Relaxed structures: P4/mbm V3B2(100) on P63/mmc Sr(10-11)

6 cells of V3B2(100) on 3 of Sr(10-11), with [01-2] along [2-1-1-3]; the film is strained by +0.8% and −0.7% in the plane and +0.1% along its normal. The learned potential PET-MAD placed the film on the substrate, for up to three pairs of terminations. DFT then relaxed up to 6 Å on each side of the interface, with the rest of the substrate held and the rest of the film rigid, and the same atoms of each slab alone.

The interface (48 B, 24 Sr and 72 V atoms), relaxed in r2SCAN+rVV10:
144
Lattice="2.1377 8.0095 0 -12.8263 0 0 0 0 36" pbc="T T F"
Sr -10.673 3.78 6.557
Sr -6.398 3.78 6.557
Sr -2.122 3.78 6.557
Sr -8.546 0.042 7.022
Sr -4.27 0.042 7.022
Sr 0.005 0.042 7.022
Sr -8.54 5.56 9.751
Sr -4.265 5.56 9.751
Sr 0.011 5.56 9.751
Sr -10.692 1.831 10.263
Sr -6.417 1.831 10.263
Sr -2.141 1.831 10.263
Sr -6.405 7.426 13.008
Sr -2.17 7.379 13.086
Sr -10.822 7.223 13.191
Sr 0.103 3.402 13.417
Sr -4.211 3.62 13.394
Sr -8.507 3.701 13.521
Sr -6.306 1.823 16.409
Sr -10.638 0.728 16.543
Sr -1.752 4.99 16.511
Sr -5.865 5.772 16.931
Sr -2.549 0.693 17.02
Sr -10.754 4.861 17.071
B -7.936 6.646 18.916
B -11.474 1.346 19.032
B -5.05 1.278 18.963
B -6.463 3.909 18.961
B -0.059 4.014 18.953
B -1.5 6.65 18.954
V -7.111 1.887 19.331
V -0.656 1.976 19.28
V -8.479 4.564 19.289
V -9.956 7.31 19.284
V -3.538 7.264 19.253
V -2.121 4.592 19.361
V -4.621 3.233 19.942
V -9.626 0.586 19.969
V -3.261 0.554 20.036
V -11.062 3.243 20.006
V -6.108 5.887 20.038
V 0.334 5.942 19.954
B -10.32 5.358 20.339
B -1.068 0.04 20.385
B -8.899 2.682 20.416
B -2.477 2.661 20.403
B -3.927 5.362 20.402
B -5.332 7.993 20.411
V -8.416 6.371 21.037
V -11.983 1.037 21.075
V -5.569 1.023 21.058
V -6.988 3.691 21.055
V -0.574 3.705 21.052
V -2.006 6.37 21.054
B -10.03 2.074 21.623
B -3.623 2.076 21.622
B -5.045 4.728 21.615
B -11.456 4.757 21.592
B -6.477 7.412 21.622
B -0.052 7.416 21.618
V -10.735 6.847 22.046
V -7.891 1.498 22.067
V -1.48 1.5 22.068
V -9.318 4.176 22.056
V -2.904 4.17 22.067
V -4.336 6.833 22.068
V -10.357 0.182 22.848
V -5.37 2.847 22.847
V -11.782 2.855 22.85
V -0.378 5.524 22.846
V -3.952 0.178 22.854
V -6.799 5.517 22.855
B -8.966 6.08 23.244
B -12.53 0.738 23.256
B -6.117 0.736 23.253
B -7.542 3.408 23.251
B -1.127 3.41 23.25
B -2.552 6.075 23.252
V -9.488 2.369 23.869
V -3.076 2.367 23.869
V -10.915 5.04 23.86
V -4.5 5.033 23.868
V -5.926 7.704 23.871
V 0.489 7.704 23.867
B -11.418 1.332 24.508
B -5.005 1.332 24.508
B -6.43 4.002 24.508
B -0.017 4.002 24.508
B -7.856 6.671 24.508
B -1.442 6.671 24.508
V -7.164 1.892 24.883
V -0.751 1.892 24.883
V -8.59 4.562 24.883
V -2.176 4.562 24.883
V -10.015 7.231 24.883
V -3.602 7.231 24.883
V -9.657 0.557 25.698
V -3.244 0.557 25.698
V -11.082 3.227 25.698
V -4.669 3.227 25.698
V -6.094 5.897 25.698
V 0.319 5.897 25.698
B -8.933 2.662 26.087
B -2.52 2.662 26.087
B -10.358 5.331 26.087
B -3.945 5.331 26.087
B -5.37 8.001 26.087
B 1.043 8.001 26.087
V -11.968 1.034 26.704
V -5.555 1.034 26.704
V -6.98 3.704 26.704
V -0.567 3.704 26.704
V -8.405 6.374 26.704
V -1.992 6.374 26.704
B -10.065 2.054 27.387
B -3.652 2.054 27.387
B -11.49 4.724 27.387
B -5.077 4.724 27.387
B -6.502 7.394 27.387
B -0.089 7.394 27.387
V -7.924 1.484 27.756
V -1.51 1.484 27.756
V -9.349 4.154 27.756
V -2.936 4.154 27.756
V -10.774 6.824 27.756
V -4.361 6.824 27.756
V -10.409 0.153 28.515
V -3.995 0.153 28.515
V -11.834 2.823 28.515
V -5.42 2.823 28.515
V -6.846 5.493 28.515
V -0.432 5.493 28.515
B -12.521 0.74 28.8
B -6.108 0.74 28.8
B -7.533 3.41 28.8
B -1.12 3.41 28.8
B -8.958 6.08 28.8
B -2.545 6.08 28.8
V -9.319 2.444 29.484
V -2.906 2.444 29.484
V -10.744 5.114 29.484
V -4.331 5.114 29.484
V -5.756 7.784 29.484
V 0.657 7.784 29.484

The strained slab of P4/mbm V3B2(100) alone (48 B and 72 V atoms), relaxed in r2SCAN+rVV10:
120
Lattice="2.1377 8.0095 0 -12.8263 0 0 0 0 24" pbc="T T F"
B -11.462 1.303 6.75
B -5.048 1.303 6.75
B -6.474 3.973 6.75
B -0.06 3.973 6.75
B -7.899 6.642 6.75
B -1.486 6.642 6.75
V -7.061 1.939 7.009
V -0.648 1.939 7.009
V -8.486 4.609 7.009
V -2.073 4.609 7.009
V -9.912 7.279 7.009
V -3.498 7.279 7.009
V -9.642 0.564 7.697
V -3.228 0.564 7.697
V -11.067 3.233 7.697
V -4.654 3.233 7.697
V -6.079 5.903 7.697
V 0.334 5.903 7.697
B -7.471 0.008 8.113
B -1.058 0.008 8.113
B -8.896 2.677 8.113
B -2.483 2.677 8.113
B -10.322 5.347 8.113
B -3.909 5.347 8.113
V -11.989 1.022 8.801
V -5.575 1.022 8.801
V -7.001 3.692 8.801
V -0.588 3.692 8.801
V -8.426 6.361 8.801
V -2.013 6.361 8.801
B -10.036 2.066 9.34
B -3.623 2.066 9.34
B -11.461 4.736 9.34
B -5.048 4.736 9.34
B -6.473 7.405 9.34
B -0.06 7.405 9.34
V -7.898 1.493 9.786
V -1.485 1.493 9.786
V -9.324 4.163 9.786
V -2.91 4.163 9.786
V -10.749 6.832 9.786
V -4.336 6.832 9.786
V -10.36 0.174 10.583
V -3.947 0.174 10.583
V -11.786 2.844 10.583
V -5.372 2.844 10.583
V -6.798 5.513 10.583
V -0.384 5.513 10.583
B -12.537 0.728 10.985
B -6.124 0.728 10.985
B -7.549 3.398 10.985
B -1.136 3.398 10.985
B -8.974 6.067 10.985
B -2.561 6.067 10.985
V -9.496 2.357 11.603
V -3.083 2.357 11.603
V -10.921 5.027 11.603
V -4.508 5.027 11.603
V -5.933 7.697 11.603
V 0.48 7.697 11.603
B -11.424 1.323 12.241
B -5.01 1.323 12.241
B -6.436 3.993 12.241
B -0.022 3.993 12.241
B -7.861 6.663 12.241
B -1.448 6.663 12.241
V -7.17 1.883 12.615
V -0.756 1.883 12.615
V -8.595 4.553 12.615
V -2.182 4.553 12.615
V -10.02 7.223 12.615
V -3.607 7.223 12.615
V -9.662 0.549 13.43
V -3.249 0.549 13.43
V -11.087 3.219 13.43
V -4.674 3.219 13.43
V -6.099 5.888 13.43
V 0.314 5.888 13.43
B -8.938 2.653 13.82
B -2.525 2.653 13.82
B -10.363 5.323 13.82
B -3.95 5.323 13.82
B -5.375 7.992 13.82
B 1.038 7.992 13.82
V -11.973 1.025 14.437
V -5.56 1.025 14.437
V -6.986 3.695 14.437
V -0.572 3.695 14.437
V -8.411 6.365 14.437
V -1.997 6.365 14.437
B -10.07 2.046 15.119
B -3.657 2.046 15.119
B -11.495 4.715 15.119
B -5.082 4.715 15.119
B -6.508 7.385 15.119
B -0.094 7.385 15.119
V -7.929 1.475 15.488
V -1.516 1.475 15.488
V -9.354 4.145 15.488
V -2.941 4.145 15.488
V -10.779 6.815 15.488
V -4.366 6.815 15.488
V -10.414 0.144 16.248
V -4 0.144 16.248
V -11.839 2.814 16.248
V -5.426 2.814 16.248
V -6.851 5.484 16.248
V -0.438 5.484 16.248
B -12.526 0.731 16.532
B -6.113 0.731 16.532
B -7.538 3.401 16.532
B -1.125 3.401 16.532
B -8.963 6.071 16.532
B -2.55 6.071 16.532
V -9.324 2.436 17.217
V -2.911 2.436 17.217
V -10.749 5.106 17.217
V -4.336 5.106 17.217
V -5.761 7.775 17.217
V 0.652 7.775 17.217

The interface (48 B, 24 Sr and 72 V atoms), relaxed in r2SCAN+rVV10:
144
Lattice="2.1377 8.0095 0 -12.8263 0 0 0 0 35.84" pbc="T T F"
Sr -10.673 3.78 6.588
Sr -6.398 3.78 6.588
Sr -2.122 3.78 6.588
Sr -8.546 0.042 7.053
Sr -4.27 0.042 7.053
Sr 0.005 0.042 7.053
Sr -8.54 5.56 9.782
Sr -4.265 5.56 9.782
Sr 0.011 5.56 9.782
Sr -10.692 1.831 10.294
Sr -6.417 1.831 10.294
Sr -2.141 1.831 10.294
Sr -2.078 7.346 13.028
Sr -6.344 7.462 13.126
Sr -4.445 3.635 13.171
Sr -10.691 7.347 13.315
Sr -0.096 3.464 13.542
Sr -8.65 3.741 13.607
Sr -6.132 1.601 16.122
Sr -2.737 4.821 16.345
Sr -2.59 0.507 17.031
Sr -10.285 1.512 16.954
Sr 1.164 5.238 17.111
Sr -6.187 5.828 17.077
V -6.849 1.325 19.022
V -0.308 1.381 19.023
V -8.216 3.996 18.983
V -9.577 6.708 19.014
V -3.179 6.772 18.99
V -1.717 4.005 19.05
B -3.801 4.696 19.272
B 1.152 7.313 19.284
B -8.833 1.979 19.401
B -2.388 1.989 19.364
B -10.23 4.638 19.361
B -5.268 7.311 19.367
V -5.811 3.557 19.713
V -4.429 0.948 19.782
V 0.612 3.535 19.817
V -7.288 6.259 19.849
V -0.838 6.256 19.764
V -10.821 0.868 19.863
B -2.754 5.24 20.546
B -1.319 2.541 20.594
B -7.734 2.569 20.581
B -9.168 5.214 20.575
B -10.612 7.875 20.554
B -4.182 7.891 20.576
V -8.519 0.421 20.93
V -2.107 0.414 20.882
V -9.947 3.085 20.913
V -3.526 3.106 20.885
V -4.957 5.753 20.868
V 1.453 5.758 20.883
V -5.998 1.771 21.701
V 0.407 1.756 21.73
V -7.43 4.439 21.714
V -1.019 4.438 21.71
V -8.864 7.098 21.725
V -2.442 7.109 21.709
B -10.282 1.19 22.103
B -3.862 1.195 22.067
B -11.709 3.861 22.083
B -5.293 3.869 22.053
B -6.713 6.526 22.09
B -0.304 6.534 22.064
V -8.33 2.234 22.742
V -1.922 2.235 22.737
V -9.76 4.9 22.739
V -3.342 4.907 22.726
V -4.764 7.569 22.736
V 1.639 7.57 22.733
B -4.968 0.607 23.347
B -6.388 3.275 23.345
B -1.406 5.946 23.347
B -11.385 0.599 23.366
B 0.016 3.274 23.357
B -7.818 5.937 23.36
V -9.228 0.037 23.735
V -2.813 0.042 23.724
V -10.655 2.709 23.736
V -4.237 2.712 23.722
V -5.66 5.378 23.726
V 0.749 5.381 23.726
V -6.734 1.373 24.567
V -0.321 1.373 24.567
V -8.159 4.043 24.567
V -1.746 4.043 24.567
V -9.585 6.713 24.567
V -3.171 6.713 24.567
B -8.887 1.939 24.945
B -2.473 1.939 24.945
B -10.312 4.609 24.945
B -3.899 4.609 24.945
B -5.324 7.278 24.945
B 1.089 7.278 24.945
V -10.825 0.899 25.552
V -4.411 0.899 25.552
V -5.836 3.569 25.552
V 0.577 3.569 25.552
V -7.262 6.239 25.552
V -0.848 6.239 25.552
B -7.782 2.53 26.227
B -1.368 2.53 26.227
B -9.207 5.199 26.227
B -2.794 5.199 26.227
B -10.632 7.869 26.227
B -4.219 7.869 26.227
V -8.494 0.431 26.583
V -2.081 0.431 26.583
V -9.919 3.101 26.583
V -3.506 3.101 26.583
V -4.931 5.771 26.583
V 1.482 5.771 26.583
V -6.014 1.76 27.378
V 0.399 1.76 27.378
V -7.439 4.43 27.378
V -1.026 4.43 27.378
V -8.864 7.099 27.378
V -2.451 7.099 27.378
B -10.216 1.225 27.741
B -3.803 1.225 27.741
B -11.641 3.895 27.741
B -5.228 3.895 27.741
B -6.653 6.565 27.741
B -0.24 6.565 27.741
V -8.306 2.245 28.535
V -1.892 2.245 28.535
V -9.731 4.915 28.535
V -3.317 4.915 28.535
V -4.743 7.585 28.535
V 1.67 7.585 28.535
B -11.323 0.634 28.919
B -4.91 0.634 28.919
B -6.335 3.304 28.919
B 0.078 3.304 28.919
B -7.76 5.973 28.919
B -1.347 5.973 28.919
V -10.764 2.647 29.283
V -4.35 2.647 29.283
V -5.775 5.317 29.283
V 0.638 5.317 29.283
V -7.201 7.987 29.283
V -0.787 7.987 29.283

The strained slab of P4/mbm V3B2(100) alone (48 B and 72 V atoms), relaxed in r2SCAN+rVV10:
120
Lattice="2.1377 8.0095 0 -12.8263 0 0 0 0 24" pbc="T T F"
V -6.83 1.324 6.863
V -0.416 1.324 6.863
V -8.255 3.994 6.863
V -1.841 3.994 6.863
V -9.68 6.664 6.863
V -3.267 6.664 6.863
B -8.816 1.981 7.221
B -2.402 1.981 7.222
B -10.241 4.651 7.222
B -3.828 4.651 7.221
B -5.253 7.321 7.222
B 1.16 7.321 7.221
V -10.819 0.908 7.617
V -4.406 0.908 7.617
V -5.831 3.577 7.617
V 0.582 3.577 7.617
V -7.256 6.247 7.617
V -0.843 6.247 7.617
B -7.724 2.564 8.421
B -1.311 2.564 8.421
B -9.149 5.234 8.421
B -2.736 5.234 8.421
B -10.575 7.904 8.421
B -4.161 7.904 8.421
V -8.534 0.415 8.752
V -2.121 0.415 8.752
V -9.959 3.084 8.752
V -3.546 3.084 8.752
V -4.971 5.754 8.752
V 1.442 5.754 8.752
V -6.011 1.766 9.566
V 0.402 1.766 9.566
V -7.437 4.435 9.566
V -1.024 4.435 9.566
V -8.862 7.105 9.566
V -2.449 7.105 9.566
B -10.295 1.187 9.922
B -3.882 1.187 9.922
B -11.72 3.857 9.922
B -5.307 3.857 9.922
B -6.732 6.527 9.922
B -0.319 6.527 9.922
V -8.344 2.23 10.581
V -1.931 2.23 10.581
V -9.77 4.9 10.581
V -3.356 4.9 10.581
V -4.782 7.57 10.581
V 1.632 7.57 10.581
B -11.391 0.601 11.199
B -4.978 0.601 11.199
B -6.403 3.271 11.199
B 0.01 3.271 11.199
B -7.828 5.94 11.199
B -1.415 5.94 11.199
V -9.23 0.04 11.576
V -2.817 0.04 11.576
V -10.655 2.709 11.576
V -4.242 2.709 11.576
V -5.667 5.379 11.576
V 0.746 5.379 11.576
V -6.742 1.372 12.415
V -0.328 1.372 12.415
V -8.167 4.042 12.415
V -1.754 4.042 12.415
V -9.592 6.712 12.415
V -3.179 6.712 12.415
B -8.894 1.937 12.793
B -2.481 1.937 12.793
B -10.319 4.607 12.793
B -3.906 4.607 12.793
B -5.331 7.277 12.793
B 1.082 7.277 12.793
V -10.832 0.898 13.4
V -4.418 0.898 13.4
V -5.844 3.568 13.4
V 0.569 3.568 13.4
V -7.269 6.238 13.4
V -0.856 6.238 13.4
B -7.789 2.528 14.076
B -1.376 2.528 14.076
B -9.214 5.198 14.076
B -2.801 5.198 14.076
B -10.639 7.868 14.076
B -4.226 7.868 14.076
V -8.502 0.43 14.431
V -2.088 0.43 14.431
V -9.927 3.1 14.431
V -3.514 3.1 14.431
V -4.939 5.77 14.431
V 1.474 5.77 14.431
V -6.021 1.758 15.226
V 0.392 1.758 15.226
V -7.446 4.428 15.226
V -1.033 4.428 15.226
V -8.871 7.098 15.226
V -2.458 7.098 15.226
B -10.223 1.224 15.589
B -3.81 1.224 15.589
B -11.649 3.894 15.589
B -5.235 3.894 15.589
B -6.66 6.563 15.589
B -0.247 6.563 15.589
V -8.313 2.244 16.383
V -1.9 2.244 16.383
V -9.738 4.913 16.383
V -3.325 4.913 16.383
V -4.75 7.583 16.383
V 1.663 7.583 16.383
B -11.331 0.632 16.767
B -4.917 0.632 16.767
B -6.342 3.302 16.767
B 0.071 3.302 16.767
B -7.768 5.972 16.767
B -1.354 5.972 16.767
V -10.771 2.646 17.131
V -4.357 2.646 17.131
V -5.783 5.316 17.131
V 0.63 5.316 17.131
V -7.208 7.986 17.131
V -0.795 7.986 17.131

The interface (48 B, 24 Sr and 72 V atoms), relaxed in r2SCAN+rVV10:
144
Lattice="2.1377 8.0095 0 -12.8263 0 0 0 0 35.84" pbc="T T F"
Sr -10.673 3.78 6.627
Sr -6.398 3.78 6.627
Sr -2.122 3.78 6.627
Sr -8.546 0.042 7.092
Sr -4.27 0.042 7.092
Sr 0.005 0.042 7.092
Sr -8.54 5.56 9.822
Sr -4.265 5.56 9.822
Sr 0.011 5.56 9.822
Sr -10.692 1.831 10.334
Sr -6.417 1.831 10.334
Sr -2.141 1.831 10.334
Sr -6.369 7.459 12.983
Sr -2.092 7.264 13.107
Sr -4.436 3.669 13.209
Sr -10.618 7.331 13.388
Sr -8.658 3.733 13.615
Sr -0.314 3.382 13.875
Sr -6.136 1.607 15.926
Sr -2.579 0.517 16.817
Sr -10.149 1.345 16.841
Sr -3.407 4.381 16.924
Sr -6.416 6.114 16.867
Sr -11.15 4.85 16.975
V -6.812 0.963 18.731
V -7.969 3.573 18.667
V -1.313 3.563 18.728
V -3.096 6.742 18.715
V -0.166 1.195 18.756
V -9.369 6.648 18.812
B -3.462 2.768 19.342
B -4.89 5.375 19.33
B -8.624 0.015 19.378
B -9.959 2.82 19.372
B -2.108 0.057 19.482
B 1.439 5.419 19.541
V -5.707 3.287 19.717
V -0.746 5.943 19.748
V -4.29 0.638 19.783
V -7.207 5.932 19.816
V -10.746 0.613 19.867
V 0.728 3.284 19.86
V -8.218 1.962 20.504
V -1.763 1.961 20.53
V -3.169 4.643 20.507
V -9.613 4.654 20.543
V -4.64 7.292 20.516
V 1.778 7.298 20.555
B -6.068 1.398 20.888
B -7.475 4.037 20.892
B -1.056 4.067 20.928
B -2.49 6.74 20.906
B 0.349 1.393 20.964
B -8.92 6.728 20.974
V -4.127 2.432 21.518
V -5.547 5.075 21.513
V -10.536 2.435 21.569
V 0.845 5.103 21.598
V -0.571 7.746 21.567
V -6.989 7.75 21.556
B -7.174 0.795 22.185
B -0.767 0.792 22.212
B -8.589 3.462 22.181
B -2.188 3.467 22.181
B -10.029 6.126 22.212
B -3.611 6.128 22.172
V -11.435 0.233 22.608
V -5.021 0.239 22.568
V -6.439 2.9 22.56
V -0.029 2.904 22.602
V -7.862 5.565 22.588
V -1.454 5.575 22.586
V -8.928 1.566 23.388
V -2.522 1.569 23.388
V -10.352 4.236 23.396
V -3.942 4.237 23.377
V -5.367 6.904 23.384
V 1.041 6.91 23.399
B -11.087 2.133 23.774
B -4.675 2.134 23.756
B -6.095 4.799 23.755
B 0.309 4.8 23.781
B -7.524 7.468 23.771
B -1.119 7.474 23.771
V -6.611 1.093 24.408
V -0.198 1.093 24.408
V -8.036 3.762 24.408
V -1.623 3.762 24.408
V -9.461 6.432 24.408
V -3.048 6.432 24.408
B -8.551 0.057 25.03
B -2.138 0.057 25.03
B -9.976 2.726 25.03
B -3.563 2.726 25.03
B -4.988 5.396 25.03
B 1.425 5.396 25.03
V -10.72 0.612 25.415
V -4.307 0.612 25.415
V -5.732 3.282 25.415
V 0.681 3.282 25.415
V -7.157 5.952 25.415
V -0.744 5.952 25.415
V -8.205 1.958 26.216
V -1.792 1.958 26.216
V -9.63 4.627 26.216
V -3.217 4.627 26.216
V -4.642 7.297 26.216
V 1.771 7.297 26.216
B -6.058 1.391 26.662
B 0.355 1.391 26.662
B -7.483 4.061 26.662
B -1.07 4.061 26.662
B -8.908 6.73 26.662
B -2.495 6.73 26.662
V -10.534 2.424 27.198
V -4.12 2.424 27.198
V -5.546 5.094 27.198
V 0.868 5.094 27.198
V -6.971 7.764 27.198
V -0.558 7.764 27.198
B -7.208 0.772 27.89
B -0.795 0.772 27.89
B -8.633 3.442 27.89
B -2.22 3.442 27.89
B -10.058 6.111 27.89
B -3.645 6.111 27.89
V -11.458 0.217 28.307
V -5.045 0.217 28.307
V -6.47 2.887 28.307
V -0.057 2.887 28.307
V -7.895 5.557 28.307
V -1.482 5.557 28.307
V -9.028 1.515 29.012
V -2.615 1.515 29.012
V -10.453 4.185 29.012
V -4.04 4.185 29.012
V -5.465 6.855 29.012
V 0.948 6.855 29.012
B -11.035 2.158 29.229
B -4.622 2.158 29.229
B -6.047 4.827 29.229
B 0.366 4.827 29.229
B -7.472 7.497 29.229
B -1.059 7.497 29.229

The strained slab of P4/mbm V3B2(100) alone (48 B and 72 V atoms), relaxed in r2SCAN+rVV10:
120
Lattice="2.1377 8.0095 0 -12.8263 0 0 0 0 24" pbc="T T F"
V -6.729 1.006 6.769
V -0.316 1.006 6.769
V -8.155 3.675 6.769
V -1.741 3.675 6.769
V -9.58 6.345 6.769
V -3.167 6.345 6.769
B -8.568 0.006 7.449
B -2.155 0.006 7.449
B -9.993 2.676 7.449
B -3.58 2.676 7.449
B -5.005 5.346 7.449
B 1.408 5.346 7.449
V -10.711 0.578 7.721
V -4.297 0.578 7.721
V -5.723 3.248 7.721
V 0.691 3.248 7.721
V -7.148 5.918 7.721
V -0.735 5.918 7.721
V -8.208 1.921 8.517
V -1.794 1.921 8.517
V -9.633 4.59 8.517
V -3.22 4.59 8.517
V -4.645 7.26 8.517
V 1.768 7.26 8.517
B -6.066 1.35 8.889
B 0.347 1.35 8.889
B -7.491 4.02 8.889
B -1.078 4.02 8.889
B -8.916 6.69 8.889
B -2.503 6.69 8.889
V -10.572 2.369 9.554
V -4.159 2.369 9.554
V -5.584 5.039 9.554
V 0.829 5.039 9.554
V -7.009 7.709 9.554
V -0.596 7.709 9.554
B -7.183 0.75 10.185
B -0.77 0.75 10.185
B -8.608 3.42 10.185
B -2.195 3.42 10.185
B -10.033 6.09 10.185
B -3.62 6.09 10.185
V -11.444 0.188 10.558
V -5.031 0.188 10.558
V -6.456 2.858 10.558
V -0.043 2.858 10.558
V -7.881 5.528 10.558
V -1.468 5.528 10.558
V -8.942 1.525 11.375
V -2.529 1.525 11.375
V -10.367 4.195 11.375
V -3.954 4.195 11.375
V -5.379 6.865 11.375
V 1.034 6.865 11.375
B -11.103 2.086 11.757
B -4.69 2.086 11.757
B -6.115 4.756 11.757
B 0.298 4.756 11.757
B -7.54 7.426 11.757
B -1.127 7.426 11.757
V -6.623 1.049 12.395
V -0.21 1.049 12.395
V -8.048 3.718 12.395
V -1.635 3.718 12.395
V -9.473 6.388 12.395
V -3.06 6.388 12.395
B -8.563 0.012 13.016
B -2.15 0.012 13.016
B -9.988 2.682 13.016
B -3.575 2.682 13.016
B -5 5.352 13.016
B 1.413 5.352 13.016
V -10.732 0.568 13.401
V -4.319 0.568 13.401
V -5.744 3.238 13.401
V 0.669 3.238 13.401
V -7.169 5.907 13.401
V -0.756 5.907 13.401
V -8.217 1.914 14.203
V -1.804 1.914 14.203
V -9.642 4.583 14.203
V -3.229 4.583 14.203
V -4.654 7.253 14.203
V 1.759 7.253 14.203
B -6.07 1.347 14.649
B 0.343 1.347 14.649
B -7.495 4.017 14.649
B -1.082 4.017 14.649
B -8.92 6.686 14.649
B -2.507 6.686 14.649
V -10.546 2.38 15.185
V -4.133 2.38 15.185
V -5.558 5.05 15.185
V 0.855 5.05 15.185
V -6.983 7.72 15.185
V -0.57 7.72 15.185
B -7.22 0.728 15.877
B -0.807 0.728 15.877
B -8.645 3.397 15.877
B -2.232 3.397 15.877
B -10.071 6.067 15.877
B -3.657 6.067 15.877
V -11.47 0.173 16.294
V -5.057 0.173 16.294
V -6.482 2.843 16.294
V -0.069 2.843 16.294
V -7.908 5.513 16.294
V -1.494 5.513 16.294
V -9.04 1.471 16.999
V -2.627 1.471 16.999
V -10.465 4.141 16.999
V -4.052 4.141 16.999
V -5.477 6.811 16.999
V 0.936 6.811 16.999
B -11.047 2.114 17.216
B -4.634 2.114 17.216
B -6.059 4.784 17.216
B 0.354 4.784 17.216
B -7.484 7.453 17.216
B -1.071 7.453 17.216
